Relaxed crystal structures

AgRuF7 (P21/c), relaxed in r2SCAN+rVV10:
{"group": "P2_1/c", "cell": {"a": 8.362, "b": 5.349, "c": 11.865, "beta": 112.99}, "sites": [["Ag", "4e", 0.1552, 0.1882, 0.2215], ["Ru", "4e", 0.2868, 0.6943, 0.0563], ["F", "4e", 0.0251, 0.6212, 0.7349], ["F", "4e", 0.0486, 0.7438, 0.4973], ["F", "4e", 0.2741, 0.5267, 0.1957], ["F", "4e", 0.2443, 0.1023, 0.4713], ["F", "4e", 0.3238, -0.0036, 0.1491], ["F", "4e", 0.3053, 0.6311, 0.4294], ["F", "4e", 0.4761, 0.1359, 0.3781]]}

MnPd5S (P4/mmm), relaxed in r2SCAN+rVV10:
{"group": "P4/mmm", "cell": {"a": 3.919, "c": 6.824}, "sites": [["Mn", "1a", 0, 0, 0], ["Pd", "1c", 0.5, 0.5, 0], ["Pd", "4i", 0, 0.5, 0.287], ["S", "1d", 0.5, 0.5, 0.5]]}

Ba6Mn5O16 (Cmce), relaxed in r2SCAN+rVV10:
{"group": "Cmce", "cell": {"a": 5.682, "b": 13.129, "c": 19.812}, "sites": [["Ba", "8f", 0, 0.0833, 0.322], ["Ba", "8f", 0, 0.1241, 0.8376], ["Ba", "8f", 0, 0.1459, 0.5206], ["Mn", "4a", 0, 0, 0], ["Mn", "8f", 0, 0.1208, 0.0924], ["Mn", "8f", 0, 0.2544, 0.6881], ["O", "8e", 0.25, 0.2401, 0.25], ["O", "8f", 0, 0.0888, 0.1844], ["O", "8f", 0, 0.1176, 0.6833], ["O", "8f", 0, 0.1448, 0.997], ["O", "16g", 0.2177, 0.2237, 0.114], ["O", "16g", 0.2247, 0.0182, 0.0692]]}
